Relaxed point defects in Mn3Al10 (P63/mmc)

Each is one defect in a periodic cell, named by the atoms that it adds and removes. Nearby atoms may have rearranged, and its site needn't be the most stable one. Unless it was free, the lattice is the bulk crystal's, which may come from another functional.

One Mn vacancy (Al60Mn17, net moment 2.8 μB), relaxed in r2SCAN:
77
Lattice="7.5172 0 -7.864 -3.7586 6.5101 -7.864 3.7586 6.5101 7.864" pbc="T T T"
Al 3.759 6.594 -11.905
Al 5.146 3.005 -9.867
Mn 3.76 5.015 -9.864
Mn 2.451 7.306 -9.893
Mn 5.072 7.311 -9.893
Al 0 7.079 -9.83
Al 6.13 9.516 -9.793
Al 1.459 5.192 -8.375
Al 6.066 5.208 -8.381
Al 3.761 9.186 -8.351
Al 3.765 6.528 -7.894
Al 7.517 0.084 -7.755
Al 5.145 1.334 -7.357
Al 3.766 3.87 -7.386
Al -1.389 7.842 -7.363
Al 1.471 7.84 -7.382
Al 6.067 7.839 -7.368
Al 7.516 10.402 -7.344
Al 6.173 3.444 -5.899
Al 1.404 3.532 -5.9
Mn -2.415 5.733 -5.9
Mn 2.454 5.738 -5.917
Mn 5.083 5.725 -5.916
Al 0.015 5.949 -5.908
Al 7.517 5.914 -5.898
Mn 3.765 8.038 -5.911
Al 2.355 10.042 -5.896
Al 5.155 10.043 -5.9
Mn 6.174 12.243 -5.896
Al 7.518 10.402 -4.452
Al 2.287 1.33 -4.414
Al 5.148 1.332 -4.433
Al 3.766 3.862 -4.43
Al -1.386 7.844 -4.439
Al 1.471 7.845 -4.427
Al 6.067 7.838 -4.436
Al 8.968 7.839 -4.428
Al -0.007 10.38 -4.41
Al 3.765 6.516 -3.941
Al -1.463 5.209 -3.468
Al 5.223 11.712 -3.458
Al -0.002 2.676 -3.445
Al 7.52 2.744 -3.395
Al 1.456 5.197 -3.448
Al 6.065 5.203 -3.433
Al 8.969 5.208 -3.415
Al 3.759 9.175 -3.441
Al 2.3 11.702 -3.421
Al 2.365 2.997 -1.984
Mn 3.759 4.997 -1.966
Al 0.003 7.089 -1.987
Mn 2.444 7.29 -1.965
Mn 5.073 7.29 -1.967
Al 6.115 9.507 -1.982
Mn 1.307 0.796 -1.903
Al 5.152 2.997 -1.948
Al 7.514 7.089 -1.945
Mn 9.962 7.311 -1.903
Al 1.402 9.507 -1.95
Mn -0.002 11.525 -1.932
Al -0.003 2.744 -0.537
Al 1.452 5.203 -0.499
Al 6.061 5.197 -0.484
Al 8.98 5.209 -0.464
Al 3.758 9.175 -0.491
Al 2.295 11.712 -0.474
Al 3.752 6.516 0.009
Al 3.752 3.862 0.498
Al 1.45 7.838 0.504
Al 6.046 7.845 0.495
Al 1.344 3.444 1.967
Mn 2.434 5.725 1.984
Mn 5.064 5.738 1.985
Al 7.502 5.949 1.976
Mn 3.753 8.038 1.979
Al 2.363 10.043 1.968
Al 3.752 6.528 3.962

One Al vacancy (Al59Mn18, net moment 0.9 μB), relaxed in r2SCAN:
77
Lattice="7.5172 0 -7.864 -3.7586 6.5101 -7.864 3.7586 6.5101 7.864" pbc="T T T"
Al 3.749 6.506 -11.796
Al 5.137 2.967 -9.85
Mn 3.738 4.983 -9.818
Al -0.019 7.06 -9.84
Mn 2.422 7.251 -9.824
Mn 5.066 7.256 -9.816
Al 6.097 9.471 -9.806
Al 1.44 5.174 -8.351
Al 6.059 5.162 -8.307
Al 3.754 9.152 -8.336
Al 3.742 6.5 -7.847
Al 5.219 1.341 -7.363
Al 3.75 3.839 -7.352
Al 1.447 7.825 -7.365
Al -1.491 7.851 -7.374
Al 7.502 10.366 -7.392
Al 6.085 7.768 -7.317
Mn 7.528 1.532 -5.912
Al 1.381 3.536 -5.892
Al 6.19 3.588 -5.892
Mn 2.407 5.749 -5.876
Mn 5.031 5.726 -5.874
Mn -2.451 5.758 -5.914
Al -0.021 5.959 -5.891
Mn 7.636 5.959 -5.9
Mn 3.751 8.02 -5.874
Al 2.378 10.035 -5.887
Al 5.166 10.021 -5.895
Mn 6.193 12.256 -5.909
Al 6.08 7.765 -4.459
Al 8.903 7.863 -4.455
Al 2.272 1.314 -4.448
Al 5.222 1.342 -4.436
Al 3.746 3.839 -4.424
Al 1.452 7.828 -4.409
Al -1.485 7.852 -4.429
Al 0.033 10.295 -4.435
Al 7.502 10.363 -4.415
Al 3.734 6.491 -3.897
Al -0.039 2.631 -3.469
Al 8.89 5.14 -3.452
Al 6.057 5.158 -3.461
Al 2.281 11.69 -3.457
Al 7.495 2.643 -3.416
Al -1.471 5.17 -3.429
Al 1.427 5.167 -3.426
Al 3.761 9.152 -3.425
Al 5.204 11.683 -3.436
Mn 1.292 0.743 -2.004
Al 2.329 2.959 -1.987
Al -0.025 7.06 -1.974
Mn 9.926 7.238 -2.03
Al 1.377 9.476 -1.957
Al 6.106 9.472 -1.961
Mn -0.042 11.492 -2.038
Al 5.145 2.968 -1.947
Mn 3.717 4.974 -1.896
Al 7.486 7.057 -1.937
Mn 2.415 7.241 -1.902
Mn 5.052 7.251 -1.934
Al -0.029 2.641 -0.526
Al 1.374 5.135 -0.478
Al 6.04 5.17 -0.475
Al 8.949 5.167 -0.502
Al 3.729 9.142 -0.473
Al 2.287 11.687 -0.512
Al 11.254 6.5 -0.032
Al 3.689 6.46 0.108
Al 3.795 3.784 0.514
Al 6.033 7.822 0.516
Al 1.393 7.866 0.518
Al 1.437 3.65 1.968
Mn 5.115 5.742 1.967
Al 7.524 5.95 1.962
Mn 3.745 8.047 1.964
Al 2.341 10.05 1.958
Al 3.684 6.46 3.819
